Relaxed structures from a DFT study of WHO2Cl adsorbed on W(110)

They can include metastable forms and reference structures, such as a clean host or a free molecule. Learned potentials proposed many of the starting structures, and made any amorphous part.

A slab (ClHO2W65), relaxed in rev-vdW-DF2 with the first 32 atoms held:
69
Lattice="10.9878 0 0 -3.6626 10.3594 0 0 0 25" pbc="T T F"
W 0 0 6
W 2.747 0 6
W 5.494 0 6
W 8.241 0 6
W -0.916 2.59 6
W 1.831 2.59 6
W 4.578 2.59 6
W 7.325 2.59 6
W -1.831 5.18 6
W 0.916 5.18 6
W 3.663 5.18 6
W 6.41 5.18 6
W -2.747 7.769 6
W 0 7.769 6
W 2.747 7.769 6
W 5.494 7.769 6
W 0.916 1.295 8.243
W 3.663 1.295 8.243
W 6.41 1.295 8.243
W 9.156 1.295 8.243
W 0 3.885 8.243
W 2.747 3.885 8.243
W 5.494 3.885 8.243
W 8.241 3.885 8.243
W -0.916 6.475 8.243
W 1.831 6.475 8.243
W 4.578 6.475 8.243
W 7.325 6.475 8.243
W -1.831 9.064 8.243
W 0.916 9.064 8.243
W 3.663 9.064 8.243
W 6.41 9.064 8.243
W 2.759 0 10.491
W 5.472 0.021 10.504
W 8.238 -0.001 10.484
W -0.893 2.575 10.491
W 1.859 2.571 10.503
W 4.594 2.617 10.458
W 7.341 2.588 10.485
W -1.824 5.166 10.485
W 0.918 5.174 10.482
W 3.655 5.194 10.485
W 6.409 5.181 10.494
W 8.214 7.735 10.453
W -0.02 7.769 10.492
W 2.72 7.789 10.497
W 5.476 7.774 10.485
W -3.649 10.344 10.49
W 6.455 1.319 12.631
W 9.166 1.287 12.643
W 0.009 3.873 12.646
W 2.751 3.939 12.641
W 5.518 3.921 12.621
W -0.916 6.43 12.639
W 1.824 6.477 12.648
W 7.316 6.462 12.627
W 6.359 9.049 12.637
W 8.26 3.879 12.652
W 4.566 6.488 12.657
W -1.901 8.976 12.681
W 3.654 9.068 12.657
W 0.919 1.261 12.753
W 3.731 1.417 12.794
W 0.911 9.031 12.845
H -2.128 8.814 14.566
O 3.74 1.589 14.739
W -0.818 10.236 14.701
O 0.664 9.129 14.84
Cl 0.81 1.191 15.279

A slab (ClHO2W65), relaxed in rev-vdW-DF2 with the first 32 atoms held:
69
Lattice="10.9878 0 0 -3.6626 10.3594 0 0 0 25" pbc="T T F"
W 0 0 6
W 2.747 0 6
W 5.494 0 6
W 8.241 0 6
W -0.916 2.59 6
W 1.831 2.59 6
W 4.578 2.59 6
W 7.325 2.59 6
W -1.831 5.18 6
W 0.916 5.18 6
W 3.663 5.18 6
W 6.41 5.18 6
W -2.747 7.769 6
W 0 7.769 6
W 2.747 7.769 6
W 5.494 7.769 6
W 0.916 1.295 8.243
W 3.663 1.295 8.243
W 6.41 1.295 8.243
W 9.156 1.295 8.243
W 0 3.885 8.243
W 2.747 3.885 8.243
W 5.494 3.885 8.243
W 8.241 3.885 8.243
W -0.916 6.475 8.243
W 1.831 6.475 8.243
W 4.578 6.475 8.243
W 7.325 6.475 8.243
W -1.831 9.064 8.243
W 0.916 9.064 8.243
W 3.663 9.064 8.243
W 6.41 9.064 8.243
W 5.511 0.013 10.466
W 8.256 -0.001 10.492
W -0.903 2.583 10.494
W 1.826 2.59 10.496
W 4.577 2.591 10.49
W 7.328 2.583 10.496
W 9.145 5.147 10.454
W 0.912 5.174 10.508
W 3.659 5.184 10.489
W 6.406 5.181 10.487
W -0.009 7.78 10.486
W 2.745 7.777 10.489
W 5.493 7.771 10.485
W 8.233 7.777 10.483
W -3.643 10.351 10.503
W -0.904 10.353 10.509
W 6.425 1.29 12.635
W 8.242 3.877 12.636
W -1.012 6.465 12.585
W 7.308 6.46 12.637
W 3.697 9.05 12.644
W 0.932 1.329 12.661
W 3.678 1.299 12.652
W 9.181 1.309 12.659
W 2.812 3.847 12.653
W 0.035 3.912 12.738
W 5.505 3.881 12.665
W 1.86 6.431 12.716
W 4.55 6.463 12.657
W 0.947 9.072 12.709
W 6.413 9.054 12.656
W -1.867 9.084 12.845
O 0.337 5.727 14.038
H 1.286 8.926 14.578
W -0.084 7.748 14.721
O -1.577 8.772 14.881
Cl 0.939 7.19 16.727

A slab (ClHO2W65), relaxed in rev-vdW-DF2 with the first 32 atoms held:
69
Lattice="10.9878 0 0 -3.6626 10.3594 0 0 0 25" pbc="T T F"
W 0 0 6
W 2.747 0 6
W 5.494 0 6
W 8.241 0 6
W -0.916 2.59 6
W 1.831 2.59 6
W 4.578 2.59 6
W 7.325 2.59 6
W -1.831 5.18 6
W 0.916 5.18 6
W 3.663 5.18 6
W 6.41 5.18 6
W -2.747 7.769 6
W 0 7.769 6
W 2.747 7.769 6
W 5.494 7.769 6
W 0.916 1.295 8.243
W 3.663 1.295 8.243
W 6.41 1.295 8.243
W 9.156 1.295 8.243
W 0 3.885 8.243
W 2.747 3.885 8.243
W 5.494 3.885 8.243
W 8.241 3.885 8.243
W -0.916 6.475 8.243
W 1.831 6.475 8.243
W 4.578 6.475 8.243
W 7.325 6.475 8.243
W -1.831 9.064 8.243
W 0.916 9.064 8.243
W 3.663 9.064 8.243
W 6.41 9.064 8.243
W 5.484 0.005 10.484
W 8.268 0.021 10.455
W -0.909 2.589 10.496
W 1.837 2.576 10.492
W 4.577 2.591 10.485
W 7.323 2.593 10.487
W 0.909 5.16 10.466
W 3.656 5.179 10.489
W 6.404 5.181 10.489
W 9.155 5.18 10.49
W -2.749 7.775 10.496
W 0.009 7.761 10.508
W 2.733 7.775 10.487
W 5.498 7.775 10.508
W -3.652 10.35 10.494
W -0.902 10.345 10.502
W 6.417 1.316 12.638
W 9.164 1.296 12.636
W 0.01 3.873 12.635
W 2.771 3.859 12.644
W 3.636 9.158 12.589
W 0.91 1.267 12.659
W 3.673 1.296 12.656
W 5.496 3.916 12.657
W 8.248 3.876 12.665
W 1.834 6.447 12.711
W 7.385 6.425 12.653
W -0.912 6.459 12.653
W 4.634 6.463 12.714
W -1.86 9.038 12.66
W 6.394 9.023 12.739
W 0.883 9.092 12.843
O 4.795 8.13 14.031
H 2.214 6.125 14.542
W 2.735 7.866 14.721
O 1.267 8.921 14.881
Cl 3.596 7.12 16.741

A slab (ClHO2W65), relaxed in rev-vdW-DF2 with the first 32 atoms held:
69
Lattice="10.9878 0 0 -3.6626 10.3594 0 0 0 25" pbc="T T F"
W 0 0 6
W 2.747 0 6
W 5.494 0 6
W 8.241 0 6
W -0.916 2.59 6
W 1.831 2.59 6
W 4.578 2.59 6
W 7.325 2.59 6
W -1.831 5.18 6
W 0.916 5.18 6
W 3.663 5.18 6
W 6.41 5.18 6
W -2.747 7.769 6
W 0 7.769 6
W 2.747 7.769 6
W 5.494 7.769 6
W 0.916 1.295 8.243
W 3.663 1.295 8.243
W 6.41 1.295 8.243
W 9.156 1.295 8.243
W 0 3.885 8.243
W 2.747 3.885 8.243
W 5.494 3.885 8.243
W 8.241 3.885 8.243
W -0.916 6.475 8.243
W 1.831 6.475 8.243
W 4.578 6.475 8.243
W 7.325 6.475 8.243
W -1.831 9.064 8.243
W 0.916 9.064 8.243
W 3.663 9.064 8.243
W 6.41 9.064 8.243
W 0.946 5.209 10.439
W 2.735 0.012 10.495
W 5.487 0.001 10.485
W 10.982 0.006 10.5
W 1.833 2.6 10.511
W 4.576 2.595 10.501
W 7.337 2.579 10.511
W 10.065 2.592 10.49
W 3.682 5.17 10.492
W 6.429 5.158 10.508
W 9.144 5.181 10.479
W -2.748 7.77 10.484
W -0.005 7.778 10.482
W 2.753 7.769 10.495
W 5.502 7.757 10.494
W 4.564 10.332 10.454
W -0.005 4.004 12.566
W -0.907 6.494 12.632
W 1.842 6.487 12.623
W 3.667 9.045 12.633
W 6.412 9.018 12.637
W 9.122 1.226 12.677
W 3.714 1.25 12.651
W 6.4 1.28 12.655
W 2.741 3.855 12.739
W 5.488 3.861 12.67
W 4.576 6.445 12.662
W 7.339 6.457 12.66
W -1.833 9.057 12.652
W 0.917 9.059 12.662
W 0.95 1.229 12.799
W 8.234 3.905 12.889
O 1.157 3.192 14.052
H 9.054 1.132 14.597
W -0.846 2.595 14.626
O 8.701 3.705 14.902
Cl 0.72 0.8 15.374

A slab (ClHO2W65), relaxed in rev-vdW-DF2 with the first 32 atoms held:
69
Lattice="10.9878 0 0 -3.6626 10.3594 0 0 0 25" pbc="T T F"
W 0 0 6
W 2.747 0 6
W 5.494 0 6
W 8.241 0 6
W -0.916 2.59 6
W 1.831 2.59 6
W 4.578 2.59 6
W 7.325 2.59 6
W -1.831 5.18 6
W 0.916 5.18 6
W 3.663 5.18 6
W 6.41 5.18 6
W -2.747 7.769 6
W 0 7.769 6
W 2.747 7.769 6
W 5.494 7.769 6
W 0.916 1.295 8.243
W 3.663 1.295 8.243
W 6.41 1.295 8.243
W 9.156 1.295 8.243
W 0 3.885 8.243
W 2.747 3.885 8.243
W 5.494 3.885 8.243
W 8.241 3.885 8.243
W -0.916 6.475 8.243
W 1.831 6.475 8.243
W 4.578 6.475 8.243
W 7.325 6.475 8.243
W -1.831 9.064 8.243
W 0.916 9.064 8.243
W 3.663 9.064 8.243
W 6.41 9.064 8.243
W 2.747 0 10.493
W 10.985 0.003 10.484
W 1.821 2.591 10.476
W 4.56 2.58 10.464
W 7.314 2.587 10.494
W 10.059 2.599 10.488
W 0.913 5.178 10.482
W 3.671 5.174 10.494
W 6.433 5.168 10.509
W 9.139 5.191 10.501
W -2.742 7.783 10.468
W 0.004 7.771 10.489
W 2.749 7.77 10.486
W 5.51 7.755 10.5
W 1.836 10.358 10.494
W 4.581 10.355 10.481
W 0.921 1.314 12.645
W 3.675 1.304 12.643
W 6.407 1.275 12.646
W 9.163 1.268 12.644
W 0.019 3.893 12.647
W -0.908 6.495 12.629
W -1.825 9.087 12.638
W 6.409 9.079 12.642
W 2.724 3.881 12.659
W 5.509 3.876 12.728
W 1.818 6.492 12.652
W 4.532 6.487 12.664
W 3.665 9.045 12.659
W 0.917 9.07 12.663
W 8.296 3.813 12.783
W 7.337 6.53 12.793
H 4.134 4.723 13.748
O 7.219 6.478 14.803
O 8.239 3.819 14.855
W 6.674 4.718 14.929
Cl 5.212 4.158 16.581
